Relaxed structures from a DFT study of an O vacancy near the interface of SiO2 on Si(001)

They can include metastable forms and reference structures, such as a clean host or a free molecule. Learned potentials proposed many of the starting structures, and made any amorphous part.

A periodic cell (H12O171Si332, charge -2), relaxed in HSE06:
515
Lattice="12.1738 12.1738 0 -12.1738 12.1738 0 -0.3008 0.1299 29.8115" pbc="T T T"
O 0.963 20.515 0.032
O 5.982 6.082 0.142
O 0.977 8.332 0.058
Si -2.801 11.26 0.138
Si 9.375 11.277 0.145
O -8.414 13.564 0.22
O 5.986 18.247 0.156
O 3.829 13.562 0.27
Si 2.472 8.945 0.436
Si 2.454 21.178 0.393
Si -0.144 3.984 0.525
O -1.732 10.123 0.529
O -1.75 22.287 0.516
Si 4.487 5.552 0.645
Si 2.284 13.086 0.589
Si -9.983 13.166 0.573
Si -4.697 6.601 0.736
Si -0.421 7.651 0.704
Si -5.045 10.564 0.655
Si 7.131 10.586 0.667
Si -6.932 14.079 0.691
Si 5.306 14.11 0.746
Si 4.487 17.741 0.658
Si -4.708 18.805 0.699
Si -0.445 19.868 0.654
Si -0.273 16.086 0.775
Si -2.477 3.336 0.919
Si -2.623 15.473 0.939
O -2.311 12.511 1.023
O 9.875 12.499 1.052
Si -9.882 11.023 1.689
Si 2.341 10.975 1.725
Si 3.518 7.329 1.849
Si 3.518 19.549 1.816
Si -6.082 12.25 1.929
Si 1.073 2.537 1.97
Si -0.051 5.8 1.99
Si -4.959 8.591 1.964
Si 7.208 8.602 1.96
Si -1.255 9.43 1.953
Si 6.131 12.267 1.968
Si 1.119 14.608 1.976
Si -0.069 18.057 2.007
Si -1.262 21.618 1.95
Si -3.721 4.95 2.074
Si -7.368 15.902 2.074
Si 4.825 15.93 2.102
Si -3.76 17.159 2.072
Si -2.523 13.575 2.245
Si 9.686 13.614 2.24
Si 0.524 10.414 3.195
Si -8.021 11.566 3.152
Si 4.19 11.564 3.177
Si 0.517 22.603 3.189
Si 2.902 3.148 3.329
Si 1.75 6.633 3.273
Si -6.85 8.017 3.252
Si 5.325 8.011 3.255
Si 2.923 15.322 3.337
Si 1.778 18.831 3.266
Si -1.898 5.58 3.408
Si -3.127 9.098 3.36
Si 9.043 9.103 3.354
Si -4.39 12.864 3.442
Si -5.544 16.457 3.416
Si 6.662 16.468 3.431
Si -1.92 17.741 3.41
Si -0.567 1.797 3.466
Si 7.833 12.883 3.457
Si -0.593 13.955 3.466
Si 1.132 8.542 4.559
Si -7.429 9.814 4.634
Si -8.632 13.406 4.565
Si 3.55 13.401 4.58
Si 1.127 20.732 4.554
Si -1.292 3.689 4.695
Si 2.374 4.925 4.74
Si -6.178 6.187 4.653
Si 5.991 6.179 4.652
Si 4.758 9.802 4.65
Si -3.739 10.969 4.68
Si 8.445 10.973 4.688
Si -0.046 12.111 4.741
Si -1.295 15.857 4.703
Si 2.367 17.105 4.732
Si -0.058 24.293 4.742
Si -2.523 7.348 4.786
Si -4.974 14.661 4.796
Si 7.21 14.665 4.809
Si -2.518 19.528 4.78
Si -0.65 7.978 6.033
Si 2.931 9.157 5.986
Si -5.586 10.374 6.019
Si 6.6 10.37 6.025
Si -10.395 12.787 6.022
Si 1.782 12.789 6.03
Si -6.847 14.011 6.025
Si 5.336 14.013 6.033
Si 4.206 17.71 6.047
Si -0.646 20.154 6.032
Si 2.931 21.337 5.982
Si -3.098 3.086 6.085
Si 0.523 4.311 6.052
Si 4.204 5.536 6.054
Si -4.377 6.748 6.075
Si -1.918 11.562 6.055
Si 10.262 11.559 6.065
Si -3.111 15.251 6.081
Si 0.523 16.488 6.053
Si -4.374 18.912 6.066
Si 1.145 2.46 7.368
Si -3.744 4.91 7.418
Si -0.07 6.139 7.395
Si 3.571 7.359 7.39
Si -4.977 8.568 7.418
Si 7.206 8.56 7.418
Si -1.295 9.762 7.425
Si -9.816 10.974 7.385
Si 2.359 10.969 7.387
Si -6.19 12.203 7.382
Si 5.986 12.198 7.386
Si -2.505 13.409 7.401
Si 9.669 13.411 7.402
Si 1.144 14.637 7.371
Si -7.395 15.853 7.386
Si 4.777 15.856 7.386
Si -3.744 17.08 7.416
Si -0.074 18.315 7.396
Si 3.567 19.533 7.383
Si -1.296 21.933 7.43
Si -0.677 1.862 8.741
Si -1.901 5.527 8.748
Si -8.002 11.579 8.749
Si -4.352 12.817 8.733
Si 7.824 12.816 8.734
Si -0.68 14.039 8.742
Si -9.216 15.254 8.738
Si 2.957 15.257 8.741
Si 1.752 18.904 8.749
Si 1.754 6.729 8.75
Si -6.789 7.945 8.773
Si 5.39 7.941 8.775
Si -3.134 9.15 8.773
Si 0.529 10.401 8.76
Si 4.172 11.576 8.75
Si -5.573 16.448 8.759
Si 6.602 16.45 8.758
Si -1.904 17.699 8.75
Si -3.131 21.317 8.778
Si 0.531 22.574 8.759
Si -1.274 3.696 10.1
Si 2.376 4.9 10.106
Si -2.536 7.308 10.131
Si 1.123 8.553 10.089
Si -7.392 9.773 10.115
Si 4.785 9.769 10.118
Si -3.739 11.004 10.096
Si 8.436 11 10.098
Si -12.249 12.234 10.115
Si -0.074 12.236 10.114
Si -8.612 13.425 10.091
Si 3.559 13.422 10.088
Si -4.94 14.637 10.112
Si 7.232 14.635 10.109
Si -1.277 15.871 10.105
Si 2.37 17.076 10.109
Si -6.186 18.267 10.132
Si 5.986 18.269 10.129
Si -2.539 19.478 10.137
Si 1.12 20.727 10.088
Si -0.695 7.929 11.45
Si 2.947 9.141 11.438
Si -1.915 11.634 11.448
Si -6.782 14.025 11.442
Si 5.39 14.019 11.437
Si 2.944 21.317 11.434
Si -3.109 3.102 11.454
Si 0.572 4.274 11.462
Si 4.169 5.495 11.515
Si -4.357 6.677 11.5
Si -5.565 10.403 11.453
Si 6.611 10.399 11.457
Si 10.26 11.629 11.451
Si -10.429 12.84 11.477
Si 1.744 12.841 11.478
Si -3.111 15.28 11.462
Si 0.567 16.453 11.469
Si 4.169 17.67 11.512
Si -4.36 18.849 11.507
Si -0.696 20.103 11.452
Si -0.028 6.1 12.791
Si 3.531 7.348 12.844
Si 7.188 8.55 12.778
Si -4.985 8.552 12.768
Si -1.339 9.773 12.753
Si -9.845 10.965 12.758
Si 2.331 10.965 12.759
Si -6.177 12.23 12.82
Si 5.997 12.227 12.819
Si -2.493 13.476 12.815
Si 9.681 13.474 12.812
Si -7.368 15.815 12.847
Si 4.802 15.809 12.835
Si -0.036 18.279 12.801
Si 3.528 19.525 12.837
Si -1.34 21.943 12.76
Si 1.188 2.487 12.886
Si -3.726 4.858 12.905
Si 1.185 14.662 12.888
Si -3.73 17.037 12.916
Si -6.801 7.983 14.138
Si -3.183 9.202 14.093
Si 8.99 9.199 14.106
Si 0.5 10.326 14.079
Si -8.036 11.561 14.113
Si 4.14 11.558 14.116
Si 7.829 12.924 14.149
Si 0.503 22.497 14.081
Si -0.676 1.902 14.201
Si -1.808 5.499 14.162
Si 1.737 6.694 14.236
Si 5.373 7.98 14.151
Si -4.344 12.927 14.152
Si -0.679 14.08 14.205
Si -1.819 17.687 14.177
Si 1.738 18.873 14.234
Si -9.124 15.188 14.285
Si 3.05 15.191 14.281
Si -5.597 16.399 14.278
Si 6.577 16.385 14.257
Si -6.201 6.156 15.444
Si -2.445 7.397 15.387
Si -3.802 11.066 15.416
Si 8.373 11.068 15.42
Si -0.1 12.154 15.408
Si -2.452 19.58 15.422
Si -0.097 24.326 15.406
Si 1.054 8.543 15.541
Si -7.395 9.79 15.516
Si 4.774 9.788 15.527
Si -6.196 18.344 15.481
Si 1.063 20.719 15.548
Si -1.243 3.709 15.628
Si 2.503 4.897 15.597
Si -8.583 13.272 15.619
Si 3.592 13.275 15.615
Si -1.25 15.892 15.629
Si 2.508 17.076 15.59
Si -5.028 14.564 15.743
Si 7.146 14.561 15.737
Si -4.228 6.58 16.579
Si -4.229 18.776 16.642
Si -5.733 10.93 16.749
Si -1.892 11.427 16.704
Si 10.285 11.433 16.706
Si -9.322 9.356 16.799
Si 2.836 9.354 16.798
Si 6.442 10.929 16.752
Si -10.399 12.273 16.799
Si 1.778 12.275 16.793
Si -3.284 3.553 16.869
Si 0.691 4.311 16.93
Si -0.926 8.448 16.855
Si -3.289 15.735 16.878
Si 0.688 16.501 16.915
Si -0.913 20.632 16.869
Si 4.309 5.58 17.006
Si -6.638 13.213 16.99
Si 5.533 13.213 16.991
Si 4.322 17.754 16.991
O -3.88 5.064 17.082
O -3.889 17.244 17.105
O -1.436 9.944 17.22
O -1.432 22.126 17.23
O -9.848 10.816 17.296
O 2.324 10.819 17.298
O 0.401 5.755 17.62
O 0.406 17.943 17.61
H -7.379 16.526 17.703
H 4.807 16.522 17.68
O -4.33 7.638 17.807
H -2.136 12.3 17.881
H 10.038 12.311 17.879
O -4.319 19.81 17.901
O 3.086 8.425 18.136
O -5.295 10.153 18.137
O 6.888 10.164 18.146
O 3.127 20.604 18.133
O 1.07 3.324 18.17
O -10.921 12.923 18.195
O 1.276 12.932 18.194
O 1.065 15.509 18.153
O -2.962 3.11 18.411
O -0.844 7.825 18.359
O -2.955 15.293 18.419
O -0.817 20.015 18.376
Si 4.157 7.309 18.644
Si 4.187 19.476 18.638
Si -0.484 6.336 18.836
Si -5.105 8.671 18.763
Si 7.038 8.691 18.804
Si -0.471 18.517 18.836
O 5.55 8.083 18.943
Si 1.591 2.07 19.046
O -1.822 5.459 18.974
O -6.584 8.05 18.968
Si 1.595 14.265 19.029
O -1.819 17.653 18.958
Si -7.569 13.462 19.206
Si 4.606 13.5 19.207
O -8.972 14.321 19.223
O 3.205 14.359 19.225
Si -2.512 4.138 19.59
Si -2.51 16.338 19.585
O -7.854 11.95 19.747
O 4.302 12.015 19.821
O 3.731 6.739 20.124
O -4.191 8.796 20.084
O 3.734 18.874 20.095
O 0.37 6.34 20.181
O 7.836 8.853 20.192
O -6.542 14.235 20.185
O 5.634 14.273 20.189
O 0.382 18.49 20.183
O 0.781 1.981 20.443
O -3.77 4.622 20.447
O 0.79 14.17 20.427
O -3.766 16.829 20.439
O -1.412 3.4 20.47
O -1.399 15.611 20.465
H -10.025 10.952 20.581
H 2.113 11.018 20.629
O -6.095 17.911 20.801
O 6.068 17.857 20.79
Si -8.703 11.368 21.045
H 2.399 7.931 21.068
O -3.341 11.125 21.052
Si 3.444 11.409 21.086
O -1.583 13.076 21.108
O -4.194 13.591 21.116
O 7.995 13.601 21.09
H 2.389 20.126 21.084
Si -0.634 2.2 21.192
O 8.765 11.136 21.188
O 10.594 13.052 21.159
Si -0.635 14.391 21.161
Si 4.715 6.379 21.389
Si -3.988 9.691 21.419
Si 4.709 18.521 21.366
Si -4.91 4.897 21.532
Si 8.121 9.7 21.544
Si -5.649 14.158 21.535
Si 6.552 14.171 21.518
Si -4.913 17.083 21.526
Si -3.041 12.591 21.635
Si 0.517 6.966 21.66
O 1.69 8.07 21.702
O -7.956 10.099 21.707
O 4.19 10.133 21.735
Si 9.127 12.616 21.699
Si 0.508 19.121 21.663
O 1.685 20.213 21.729
O -5.446 9.855 22.041
O -0.883 19.83 22.044
O -7.098 7.696 22.145
O -0.862 7.676 22.075
O -8.816 12.598 22.078
O -5.455 15.67 22.078
O 6.731 15.66 22.115
O 5.066 7.731 22.185
O 3.33 12.565 22.216
O 3.999 5.285 22.317
O 6.71 9.85 22.299
O 3.985 17.419 22.295
O -3.009 9.016 22.494
Si -6.861 9.254 22.53
O -3.026 21.153 22.532
O 0.785 5.707 22.632
Si 5.236 9.279 22.607
O 5.849 13.232 22.642
O -0.41 2.676 22.716
O -6.348 13.256 22.675
O -0.398 14.828 22.695
O 0.743 17.867 22.653
O -4.419 5.804 22.777
O -4.417 17.969 22.786
O -8.273 14.901 23.082
O -2.231 4.56 23.242
Si -1.821 8.237 23.231
Si -7.909 13.324 23.217
Si 4.331 13.324 23.227
O 3.932 14.878 23.194
O -2.227 16.712 23.201
Si -1.807 20.385 23.233
O -3.099 12.627 23.253
O 9.036 12.761 23.304
Si 3.874 4.242 23.555
Si 3.863 16.433 23.573
Si -1.186 15.658 23.839
Si -1.17 3.518 23.872
Si -3.252 5.637 23.886
Si -3.232 17.788 23.872
O -2.476 7.032 24.094
O -6.779 9.347 24.125
O -2.446 19.171 24.098
Si 1.087 5.326 24.165
O 5.009 9.427 24.209
O 2.426 16.658 24.249
Si 1.049 17.469 24.179
O -0.923 21.288 24.236
O 2.461 4.522 24.265
O -0.952 9.15 24.251
O -0.855 12.395 24.49
O -10.605 11.814 24.569
O 11.244 12.379 24.571
O -8.149 12.665 24.643
Si -2.318 13.063 24.588
O -0.084 4.353 24.724
O 4.23 12.629 24.692
Si 9.846 13.123 24.657
O -2.086 14.654 24.718
O -0.109 16.467 24.725
O -7.134 16.701 24.651
O 5.01 16.767 24.664
O -2.037 2.533 24.801
Si -9.077 11.18 24.883
O 1.161 6.686 25.015
O 1.697 11.965 24.998
O 4.823 7.058 25.145
O 1.119 18.796 25.066
O -3.827 5.128 25.296
O -3.773 17.257 25.288
O 4.753 19.286 25.252
Si -6.722 8.55 25.517
Si 5.448 8.507 25.476
Si -11.832 12.063 25.531
O 7.07 8.524 25.64
Si 0.223 12.124 25.646
Si 4.941 5.61 25.849
O -5.123 8.402 25.848
Si 3.088 12.259 25.781
Si -0.982 21.534 25.848
Si -1.015 9.345 25.868
O -3.105 12.591 25.894
O 8.978 12.693 25.926
Si 4.895 17.821 25.892
O -2.577 21.619 26.13
O -2.592 9.371 26.18
O -0.257 10.719 26.321
O -0.186 22.868 26.295
O 0.646 1.184 26.466
Si 1.133 7.353 26.483
O 2.264 8.511 26.534
Si 1.086 19.491 26.524
O -0.298 8.106 26.636
O -9.263 11.047 26.646
O 0.322 13.444 26.619
O -0.343 20.258 26.64
O 2.256 20.569 26.626
Si 8.087 9.29 26.654
O 3.324 10.989 26.742
O -5.894 17.905 26.734
Si -4.454 5.098 26.781
O 3.683 5.237 26.759
O -7.431 9.178 26.828
Si -4.095 9.251 26.753
O 2.912 13.542 26.759
Si -4.426 17.244 26.758
O 3.621 17.381 26.765
O 6.225 17.871 26.789
O 4.818 8.966 26.898
O -4.697 10.75 26.866
O 7.463 10.771 26.867
Si -8.973 9.579 27.218
Si -3.877 12.096 27.204
Si 8.266 12.128 27.233
O -4.717 15.733 27.223
Si 3.325 9.467 27.281
O 7.489 15.75 27.254
Si 1.566 14.059 27.503
O 1.844 3.484 27.594
O 1.398 6.171 27.567
O 1.308 18.289 27.617
Si 0.754 2.228 27.704
O 1.751 15.672 27.681
H -0.573 2.827 27.826
Si 2.485 4.964 27.808
O -3.488 5.956 27.762
O -4.867 13.222 27.776
O 7.272 13.232 27.848
Si 2.452 17.147 27.842
O -3.457 18.063 27.771
O -4 20.656 28.049
O -3.955 8.553 28.201
O -2.832 11.739 28.386
O 9.331 11.754 28.391
Si -4.9 14.691 28.433
Si 7.318 14.721 28.481
O -9.184 9.467 28.846
Si -3.438 19.333 28.809
Si -3.423 7.165 28.868
O 3.019 9.387 28.87
O 1.297 13.333 28.926
O -11.056 13.435 28.964
H -6.131 10.47 29.227
H 6.033 10.499 29.244
O -6.304 14.754 29.249
H -0.184 16.444 29.174
O 3.19 5.17 29.259
O 5.915 14.811 29.308
O 3.169 17.338 29.286
O -1.892 7.401 29.395
O -3.647 15.002 29.399
O 8.587 15.007 29.418
O -1.915 19.596 29.356
